Relaxed structures from a DFT study of the reaction SiH2Cl2(g) → SiHCl2* + H* (dissociative adsorption) at the two atoms of one dimer (bare Si and bare Si) on clean Si(001)-2×1, with one Ge atom just under the site

They can include metastable forms and reference structures, such as a clean host or a free molecule. Learned potentials proposed many of the starting structures, and made any amorphous part.

A slab (Cl2GeH34Si112), relaxed in r2SCAN+rVV10 with the first 64 atoms held:
149
Lattice="15.3748 0 0 0 15.3748 0 0 0 27.5" pbc="T T F"
H 1.922 0.789 6
H 5.766 0.789 6
H 9.609 0.789 6
H 13.453 0.789 6
H 1.922 3.055 6
H 5.766 3.055 6
H 9.609 3.055 6
H 13.453 3.055 6
H 1.922 4.633 6
H 5.766 4.633 6
H 9.609 4.633 6
H 13.453 4.633 6
H 1.922 6.899 6
H 5.766 6.899 6
H 9.609 6.899 6
H 13.453 6.899 6
H 1.922 8.476 6
H 5.766 8.476 6
H 9.609 8.476 6
H 13.453 8.476 6
H 1.922 10.742 6
H 5.766 10.742 6
H 9.609 10.742 6
H 13.453 10.742 6
H 1.922 12.32 6
H 5.766 12.32 6
H 9.609 12.32 6
H 13.453 12.32 6
H 1.922 14.586 6
H 5.766 14.586 6
H 9.609 14.586 6
H 13.453 14.586 6
Si 1.922 1.922 6.968
Si 5.766 1.922 6.968
Si 9.609 1.922 6.968
Si 13.453 1.922 6.968
Si 1.922 5.766 6.968
Si 5.766 5.766 6.968
Si 9.609 5.766 6.968
Si 13.453 5.766 6.968
Si 1.922 9.609 6.968
Si 5.766 9.609 6.968
Si 9.609 9.609 6.968
Si 13.453 9.609 6.968
Si 1.922 13.453 6.968
Si 5.766 13.453 6.968
Si 9.609 13.453 6.968
Si 13.453 13.453 6.968
Si 0 1.922 8.327
Si 3.844 1.922 8.327
Si 7.687 1.922 8.327
Si 11.531 1.922 8.327
Si 0 5.766 8.327
Si 3.844 5.766 8.327
Si 7.687 5.766 8.327
Si 11.531 5.766 8.327
Si 0 9.609 8.327
Si 3.844 9.609 8.327
Si 7.687 9.609 8.327
Si 11.531 9.609 8.327
Si 0 13.453 8.327
Si 3.844 13.453 8.327
Si 7.687 13.453 8.327
Si 11.531 13.453 8.327
Si 3.861 0 9.686
Si 7.626 -0.001 9.683
Si 11.549 -0.001 9.685
Si 15.311 0 9.682
Si 3.905 3.842 9.68
Si 7.675 3.844 9.687
Si 11.593 3.844 9.686
Si 15.354 3.844 9.688
Si 3.858 7.688 9.683
Si 7.624 7.685 9.682
Si 11.547 7.687 9.685
Si 15.309 7.687 9.681
Si 3.91 11.532 9.68
Si 7.672 11.533 9.682
Si 11.595 11.531 9.683
Si 15.359 11.532 9.685
Si 1.89 0.001 10.941
Si 1.95 3.844 10.94
Si 1.889 7.688 10.939
Si 9.579 7.683 10.941
Si 1.955 11.534 10.937
Si 9.638 11.532 10.94
Si 9.581 15.373 10.942
Si 9.641 3.848 10.952
Si 5.739 -0.001 11.142
Si 13.425 -0.001 11.143
Si 5.792 3.838 11.133
Si 5.734 7.69 11.136
Si 13.425 7.685 11.142
Si 5.797 11.531 11.138
Si 13.483 11.533 11.142
Si 13.478 3.846 11.15
Si 1.923 1.923 12.268
Si 9.61 1.918 12.27
Si 1.912 5.767 12.268
Si 9.625 5.769 12.276
Si 1.929 9.612 12.261
Si 9.605 9.609 12.256
Si 1.925 13.453 12.268
Si 9.614 13.451 12.272
Si 5.737 5.76 12.526
Si 5.778 9.612 12.545
Si 13.455 9.608 12.545
Si 5.771 13.451 12.549
Si 5.768 1.922 12.551
Si 13.453 1.919 12.554
Si 13.446 5.771 12.563
Si 13.454 13.454 12.553
Si 0.108 1.815 13.805
Si 7.796 1.803 13.803
Si 3.74 2.032 13.802
Si 11.425 2.023 13.807
Si 3.732 5.649 13.793
Si 11.415 5.67 13.816
Si 0.102 5.874 13.81
Ge 7.763 5.881 13.84
Si 0.112 9.509 13.794
Si 7.802 9.5 13.802
Si 3.749 9.725 13.792
Si 11.411 9.708 13.768
Si 3.743 13.345 13.802
Si 11.428 13.342 13.812
Si 0.109 13.563 13.805
Si 7.797 13.555 13.806
Si 2.864 0 14.538
Si 0.991 3.845 14.541
Si 8.689 3.821 14.55
Si 2.881 7.691 14.517
Si 0.997 11.536 14.534
Si 8.685 11.526 14.526
Si 10.533 15.37 14.543
Si 10.575 7.703 14.657
Si 0.667 7.696 15.24
Si 0.64 0.001 15.262
Si 3.216 3.844 15.264
Si 10.91 3.839 15.262
Si 8.285 7.734 15.345
Si 3.222 11.53 15.261
Si 10.91 11.51 15.252
Si 8.309 15.367 15.265
H 13.398 8.843 16.278
H 11.173 7.802 16.411
Si 12.513 8.029 17.123
Cl 13.267 6.177 17.431
Cl 12.059 8.959 18.858

A slab (Cl2GeH34Si112), relaxed in r2SCAN+rVV10 with the first 64 atoms held:
149
Lattice="15.3748 0 0 0 15.3748 0 0 0 27.5" pbc="T T F"
H 1.922 0.789 6
H 5.766 0.789 6
H 9.609 0.789 6
H 13.453 0.789 6
H 1.922 3.055 6
H 5.766 3.055 6
H 9.609 3.055 6
H 13.453 3.055 6
H 1.922 4.633 6
H 5.766 4.633 6
H 9.609 4.633 6
H 13.453 4.633 6
H 1.922 6.899 6
H 5.766 6.899 6
H 9.609 6.899 6
H 13.453 6.899 6
H 1.922 8.476 6
H 5.766 8.476 6
H 9.609 8.476 6
H 13.453 8.476 6
H 1.922 10.742 6
H 5.766 10.742 6
H 9.609 10.742 6
H 13.453 10.742 6
H 1.922 12.32 6
H 5.766 12.32 6
H 9.609 12.32 6
H 13.453 12.32 6
H 1.922 14.586 6
H 5.766 14.586 6
H 9.609 14.586 6
H 13.453 14.586 6
Si 1.922 1.922 6.968
Si 5.766 1.922 6.968
Si 9.609 1.922 6.968
Si 13.453 1.922 6.968
Si 1.922 5.766 6.968
Si 5.766 5.766 6.968
Si 9.609 5.766 6.968
Si 13.453 5.766 6.968
Si 1.922 9.609 6.968
Si 5.766 9.609 6.968
Si 9.609 9.609 6.968
Si 13.453 9.609 6.968
Si 1.922 13.453 6.968
Si 5.766 13.453 6.968
Si 9.609 13.453 6.968
Si 13.453 13.453 6.968
Si 0 1.922 8.327
Si 3.844 1.922 8.327
Si 7.687 1.922 8.327
Si 11.531 1.922 8.327
Si 0 5.766 8.327
Si 3.844 5.766 8.327
Si 7.687 5.766 8.327
Si 11.531 5.766 8.327
Si 0 9.609 8.327
Si 3.844 9.609 8.327
Si 7.687 9.609 8.327
Si 11.531 9.609 8.327
Si 0 13.453 8.327
Si 3.844 13.453 8.327
Si 7.687 13.453 8.327
Si 11.531 13.453 8.327
Si 3.859 0 9.685
Si 7.624 0 9.682
Si 11.549 0 9.685
Si 15.311 0 9.682
Si 3.905 3.842 9.679
Si 7.673 3.844 9.686
Si 11.593 3.844 9.685
Si 15.355 3.843 9.685
Si 3.857 7.689 9.684
Si 7.624 7.686 9.682
Si 11.547 7.688 9.685
Si 15.31 7.688 9.681
Si 3.91 11.53 9.682
Si 7.674 11.531 9.685
Si 11.595 11.531 9.684
Si 15.36 11.532 9.685
Si 1.89 0.001 10.942
Si 9.58 0 10.938
Si 1.951 3.842 10.938
Si 9.639 3.845 10.948
Si 1.888 7.689 10.941
Si 9.579 7.686 10.941
Si 1.955 11.532 10.939
Si 9.64 11.53 10.944
Si 5.737 0 11.14
Si 13.425 -0.001 11.143
Si 5.792 3.84 11.136
Si 13.48 3.844 11.146
Si 5.733 7.69 11.137
Si 13.425 7.687 11.141
Si 5.798 11.528 11.141
Si 13.484 11.534 11.142
Si 1.923 1.923 12.269
Si 9.61 1.918 12.269
Si 1.913 5.764 12.264
Si 9.62 5.767 12.268
Si 1.926 9.612 12.268
Si 9.611 9.608 12.267
Si 1.924 13.453 12.268
Si 9.609 13.455 12.267
Si 5.767 1.922 12.549
Si 5.736 5.763 12.53
Si 13.458 9.611 12.548
Si 5.767 13.452 12.545
Si 13.454 1.919 12.554
Si 13.451 5.768 12.554
Si 5.777 9.607 12.552
Si 13.454 13.455 12.554
Si 0.108 1.811 13.807
Si 7.794 1.805 13.802
Si 3.74 2.032 13.803
Si 11.426 2.026 13.807
Si 3.727 5.651 13.795
Si 11.418 5.669 13.794
Si 0.103 5.867 13.804
Ge 7.766 5.885 13.844
Si 0.109 9.503 13.805
Si 7.804 9.498 13.812
Si 3.746 9.721 13.799
Si 11.425 9.718 13.782
Si 3.742 13.344 13.801
Si 11.424 13.354 13.806
Si 0.11 13.557 13.805
Si 7.791 13.563 13.799
Si 2.866 0 14.538
Si 10.526 0.002 14.542
Si 0.992 3.839 14.539
Si 8.687 3.822 14.549
Si 2.866 7.689 14.524
Si 0.996 11.529 14.54
Si 8.675 11.533 14.516
Si 10.591 7.702 14.629
Si 0.649 7.684 15.247
Si 10.892 11.528 15.242
Si 3.217 3.844 15.266
Si 10.911 3.848 15.252
Si 8.316 7.733 15.349
Si 3.222 11.531 15.263
Si 0.642 15.371 15.261
Si 8.3 15.37 15.267
H 11.456 7.722 16.315
Cl 13.394 9.424 17.545
Si 12.219 7.78 17.631
Cl 13.296 6.072 17.73
H 11.262 7.873 18.742

A slab (Cl2GeH34Si112), relaxed in r2SCAN+rVV10 with the first 64 atoms held:
149
Lattice="15.3748 0 0 0 15.3748 0 0 0 27.5" pbc="T T F"
H 1.922 0.789 6
H 5.766 0.789 6
H 9.609 0.789 6
H 13.453 0.789 6
H 1.922 3.055 6
H 5.766 3.055 6
H 9.609 3.055 6
H 13.453 3.055 6
H 1.922 4.633 6
H 5.766 4.633 6
H 9.609 4.633 6
H 13.453 4.633 6
H 1.922 6.899 6
H 5.766 6.899 6
H 9.609 6.899 6
H 13.453 6.899 6
H 1.922 8.476 6
H 5.766 8.476 6
H 9.609 8.476 6
H 13.453 8.476 6
H 1.922 10.742 6
H 5.766 10.742 6
H 9.609 10.742 6
H 13.453 10.742 6
H 1.922 12.32 6
H 5.766 12.32 6
H 9.609 12.32 6
H 13.453 12.32 6
H 1.922 14.586 6
H 5.766 14.586 6
H 9.609 14.586 6
H 13.453 14.586 6
Si 1.922 1.922 6.968
Si 5.766 1.922 6.968
Si 9.609 1.922 6.968
Si 13.453 1.922 6.968
Si 1.922 5.766 6.968
Si 5.766 5.766 6.968
Si 9.609 5.766 6.968
Si 13.453 5.766 6.968
Si 1.922 9.609 6.968
Si 5.766 9.609 6.968
Si 9.609 9.609 6.968
Si 13.453 9.609 6.968
Si 1.922 13.453 6.968
Si 5.766 13.453 6.968
Si 9.609 13.453 6.968
Si 13.453 13.453 6.968
Si 0 1.922 8.327
Si 3.844 1.922 8.327
Si 7.687 1.922 8.327
Si 11.531 1.922 8.327
Si 0 5.766 8.327
Si 3.844 5.766 8.327
Si 7.687 5.766 8.327
Si 11.531 5.766 8.327
Si 0 9.609 8.327
Si 3.844 9.609 8.327
Si 7.687 9.609 8.327
Si 11.531 9.609 8.327
Si 0 13.453 8.327
Si 3.844 13.453 8.327
Si 7.687 13.453 8.327
Si 11.531 13.453 8.327
Si 3.859 0 9.683
Si 7.623 0.001 9.681
Si 11.55 0 9.686
Si 15.312 0 9.682
Si 3.9 3.843 9.68
Si 7.671 3.845 9.686
Si 11.596 3.844 9.685
Si 15.354 3.842 9.685
Si 3.855 7.689 9.682
Si 7.624 7.687 9.682
Si 11.549 7.688 9.686
Si 15.308 7.688 9.68
Si 3.907 11.53 9.683
Si 7.674 11.53 9.686
Si 11.601 11.531 9.683
Si 15.362 11.531 9.687
Si 1.892 0 10.94
Si 9.579 0.001 10.938
Si 1.945 3.841 10.941
Si 9.641 3.845 10.945
Si 1.886 7.688 10.937
Si 9.58 7.686 10.94
Si 1.954 11.527 10.947
Si 9.646 11.529 10.941
Si 5.737 0.001 11.139
Si 13.427 0.001 11.143
Si 5.788 3.84 11.134
Si 13.481 3.846 11.148
Si 5.733 7.691 11.135
Si 13.425 7.688 11.144
Si 5.795 11.529 11.14
Si 13.487 11.532 11.146
Si 1.923 1.919 12.269
Si 9.611 1.921 12.27
Si 1.904 5.764 12.257
Si 9.619 5.768 12.268
Si 1.924 9.604 12.272
Si 9.618 9.606 12.268
Si 1.924 13.454 12.266
Si 9.611 13.453 12.265
Si 5.764 1.924 12.549
Si 5.722 5.765 12.525
Si 5.765 13.452 12.544
Si 13.458 1.92 12.555
Si 13.46 5.771 12.558
Si 5.768 9.608 12.551
Si 13.469 9.609 12.554
Si 13.458 13.456 12.554
Si 0.113 1.815 13.809
Si 7.792 1.802 13.802
Si 3.74 2.039 13.805
Si 11.429 2.029 13.806
Si 3.704 5.669 13.77
Si 11.427 5.667 13.805
Si 0.112 5.887 13.814
Ge 7.754 5.863 13.834
Si 0.118 9.484 13.817
Si 7.8 9.506 13.8
Si 3.734 9.711 13.792
Si 11.439 9.724 13.803
Si 3.741 13.351 13.798
Si 11.426 13.356 13.802
Si 0.114 13.561 13.805
Si 7.791 13.559 13.796
Si 2.866 0.007 14.54
Si 10.528 0.005 14.538
Si 0.995 3.852 14.529
Si 10.556 7.703 14.549
Si 0.993 11.523 14.525
Si 8.679 11.535 14.526
Si 8.69 3.812 14.559
Si 2.907 7.692 14.639
Si 3.218 3.863 15.249
Si 3.213 11.532 15.241
Si 0.644 -0.001 15.263
Si 10.917 3.845 15.266
Si 0.626 7.685 15.313
Si 8.328 7.725 15.298
Si 10.9 11.539 15.256
Si 8.302 15.365 15.264
H 5.805 9.753 16.346
Cl 4.278 7.397 17.023
Si 5.47 9.018 17.578
H 6.616 8.443 18.294
Cl 4.41 10.203 18.839
